Relaxed structures: Cmcm ScGe(001) on Imma BaAg2(011)

6 cells of ScGe(001) on 4 of BaAg2(011), with [010] along [100]; the film is strained by −1.6% and −3.9% in the plane and +2.6% along its normal. The learned potential PET-MAD placed the film on the substrate, for up to three pairs of terminations. DFT then relaxed up to 6 Å on each side of the interface, with the rest of the substrate held and the rest of the film rigid, and the same atoms of each slab alone.

The interface (32 Ag, 16 Ba, 42 Ge and 42 Sc atoms), relaxed in r2SCAN+rVV10:
132
Lattice="-9.8991 0 0 0 -11.5626 0 0 0 38.4" pbc="T T F"
Ba -9.897 -9.379 7.476
Ba -4.948 -9.379 7.476
Ba -7.423 -3.597 7.476
Ba -2.473 -3.597 7.476
Ag -9.895 -5.891 7.912
Ag -4.946 -5.891 7.912
Ag -7.42 -0.109 7.912
Ag -2.471 -0.109 7.912
Ag -7.42 -6.999 8.528
Ag -2.47 -6.999 8.528
Ag -9.895 -1.218 8.528
Ag -4.945 -1.218 8.528
Ag -7.421 -9.527 9.836
Ag -2.471 -9.527 9.836
Ag -9.896 -3.746 9.836
Ag -4.946 -3.746 9.836
Ag -9.896 -10.58 10.815
Ag -4.947 -10.58 10.815
Ag -7.421 -4.798 10.815
Ag -2.472 -4.798 10.815
Ba -4.952 -7.14 10.934
Ba -0.002 -7.14 10.934
Ba -7.427 -1.359 10.934
Ba -2.477 -1.359 10.934
Ag -2.451 -6.373 13.099
Ag -9.855 -0.62 13.101
Ag -7.484 -6.397 13.211
Ag -4.945 -0.558 13.19
Ba -5.04 -3.978 13.446
Ba -9.874 -3.978 13.595
Ba -7.441 -9.809 13.686
Ba -2.392 -9.695 13.706
Ag -4.998 -7.389 14.165
Ag -2.471 -1.696 14.184
Ag -9.893 -7.264 14.542
Ag -7.302 -1.641 14.576
Ag -5.127 -9.144 16.323
Ba -2.79 -6.293 16.282
Ba -0.059 -0.651 16.293
Ba -4.534 -0.715 16.502
Ag -2.238 -3.158 16.58
Ba -7.317 -6.722 16.713
Ag -5.035 -3.844 16.832
Ag -0.103 -8.834 16.906
Ag -9.842 -4.681 17.004
Ag -7.336 -10.546 17.599
Ag -7.521 -2.938 17.588
Ag -2.695 -9.127 17.853
Ge -3.474 -3.009 19.122
Ge -8.407 -8.767 19.246
Ge -8.523 -1.031 19.188
Sc -5.531 -8.95 19.321
Ge -3.544 -6.906 19.275
Sc -0.656 -6.942 19.325
Ge -8.393 -4.977 19.306
Sc -0.664 -3.068 19.299
Ge -3.549 -10.988 19.363
Sc -0.705 -10.671 19.432
Sc -5.583 -4.904 19.416
Sc -5.737 -1.156 19.54
Sc -7.834 -10.754 21.237
Sc -7.801 -6.902 21.233
Ge -5.097 -6.942 21.229
Sc -2.865 -4.965 21.198
Ge -0.164 -4.989 21.214
Sc -7.831 -3.029 21.245
Ge -0.166 -1.135 21.242
Ge -5.11 -10.761 21.322
Sc -2.863 -8.859 21.265
Ge -0.148 -8.806 21.28
Ge -5.096 -3.062 21.31
Sc -2.861 -1.177 21.28
Ge -3.3 -10.776 23.209
Sc -0.609 -10.766 23.193
Ge -8.239 -8.827 23.186
Sc -5.551 -8.833 23.212
Ge -3.307 -6.9 23.177
Sc -0.611 -6.901 23.189
Ge -8.253 -4.978 23.183
Sc -5.556 -4.999 23.194
Ge -3.292 -3.071 23.205
Sc -0.602 -3.064 23.188
Ge -8.262 -1.119 23.193
Sc -5.569 -1.142 23.206
Sc -7.774 -10.761 25.117
Ge -5.073 -10.774 25.118
Sc -2.825 -8.833 25.117
Ge -0.123 -8.847 25.118
Sc -7.774 -6.906 25.117
Ge -5.073 -6.919 25.118
Sc -2.825 -4.979 25.117
Ge -0.123 -4.992 25.118
Sc -7.774 -3.052 25.117
Ge -5.073 -3.065 25.118
Sc -2.825 -1.125 25.117
Ge -0.123 -1.138 25.118
Ge -3.333 -10.763 27.02
Sc -0.641 -10.77 27.018
Ge -8.283 -8.836 27.02
Sc -5.591 -8.842 27.018
Ge -3.333 -6.909 27.02
Sc -0.641 -6.915 27.018
Ge -8.283 -4.982 27.02
Sc -5.591 -4.988 27.018
Ge -3.333 -3.054 27.02
Sc -0.641 -3.061 27.018
Ge -8.283 -1.127 27.02
Sc -5.591 -1.134 27.018
Sc -7.848 -10.767 28.978
Ge -5.117 -10.768 28.959
Sc -2.898 -8.84 28.978
Ge -0.167 -8.841 28.959
Sc -7.848 -6.913 28.978
Ge -5.117 -6.913 28.959
Sc -2.898 -4.986 28.978
Ge -0.167 -4.986 28.959
Sc -7.848 -3.059 28.978
Ge -5.117 -3.059 28.959
Sc -2.898 -1.131 28.978
Ge -0.167 -1.132 28.959
Sc -0.664 -10.768 30.828
Sc -5.614 -8.841 30.828
Sc -0.664 -6.914 30.828
Sc -5.614 -4.986 30.828
Sc -0.664 -3.059 30.828
Sc -5.614 -1.132 30.828
Ge -3.586 -10.768 30.977
Ge -8.535 -8.841 30.977
Ge -3.586 -6.914 30.977
Ge -8.535 -4.987 30.977
Ge -3.586 -3.06 30.977
Ge -8.535 -1.133 30.977

The strained slab of Cmcm ScGe(001) alone (42 Ge and 42 Sc atoms), relaxed in r2SCAN+rVV10:
84
Lattice="-9.8991 0 0 0 -11.5626 0 0 0 25.6" pbc="T T F"
Ge -3.577 -10.769 6.916
Ge -8.527 -8.842 6.916
Ge -3.577 -6.915 6.916
Ge -8.527 -4.988 6.916
Ge -3.577 -3.06 6.916
Ge -8.527 -1.133 6.916
Sc -0.671 -10.77 7.076
Sc -5.621 -8.842 7.076
Sc -0.671 -6.915 7.076
Sc -5.621 -4.988 7.076
Sc -0.671 -3.061 7.076
Sc -5.621 -1.134 7.076
Sc -7.818 -10.768 8.927
Ge -5.07 -10.77 8.925
Sc -2.868 -8.841 8.927
Ge -0.12 -8.843 8.924
Sc -7.818 -6.914 8.927
Ge -5.07 -6.916 8.925
Sc -2.868 -4.987 8.927
Ge -0.12 -4.989 8.924
Sc -7.818 -3.06 8.927
Ge -5.07 -3.062 8.925
Sc -2.868 -1.133 8.927
Ge -0.12 -1.134 8.924
Ge -3.272 -10.766 10.879
Sc -0.593 -10.771 10.88
Ge -8.222 -8.839 10.879
Sc -5.543 -8.844 10.88
Ge -3.272 -6.912 10.879
Sc -0.593 -6.917 10.88
Ge -8.222 -4.985 10.879
Sc -5.543 -4.989 10.88
Ge -3.272 -3.058 10.879
Sc -0.593 -3.062 10.88
Ge -8.222 -1.131 10.879
Sc -5.543 -1.135 10.88
Sc -7.759 -10.763 12.801
Ge -5.057 -10.776 12.802
Sc -2.809 -8.836 12.801
Ge -0.108 -8.849 12.802
Sc -7.759 -6.909 12.801
Ge -5.057 -6.922 12.802
Sc -2.809 -4.982 12.801
Ge -0.108 -4.995 12.802
Sc -7.759 -3.054 12.801
Ge -5.057 -3.068 12.802
Sc -2.809 -1.127 12.801
Ge -0.108 -1.141 12.802
Ge -3.318 -10.765 14.704
Sc -0.626 -10.772 14.702
Ge -8.267 -8.838 14.704
Sc -5.575 -8.845 14.702
Ge -3.318 -6.911 14.704
Sc -0.626 -6.918 14.702
Ge -8.267 -4.984 14.704
Sc -5.575 -4.991 14.702
Ge -3.318 -3.057 14.704
Sc -0.626 -3.064 14.702
Ge -8.267 -1.13 14.704
Sc -5.575 -1.137 14.702
Ge -5.101 -10.77 16.642
Ge -0.152 -8.843 16.642
Ge -5.101 -6.916 16.642
Ge -0.152 -4.989 16.642
Ge -5.101 -3.062 16.642
Ge -0.152 -1.135 16.642
Sc -7.832 -10.769 16.662
Sc -2.883 -8.842 16.662
Sc -7.832 -6.915 16.662
Sc -2.883 -4.988 16.662
Sc -7.832 -3.061 16.662
Sc -2.883 -1.134 16.662
Sc -0.649 -10.77 18.512
Sc -5.598 -8.843 18.512
Sc -0.649 -6.916 18.512
Sc -5.598 -4.989 18.512
Sc -0.649 -3.062 18.512
Sc -5.598 -1.135 18.512
Ge -3.57 -10.77 18.66
Ge -8.52 -8.843 18.66
Ge -3.57 -6.916 18.66
Ge -8.52 -4.989 18.66
Ge -3.57 -3.062 18.66
Ge -8.52 -1.135 18.66
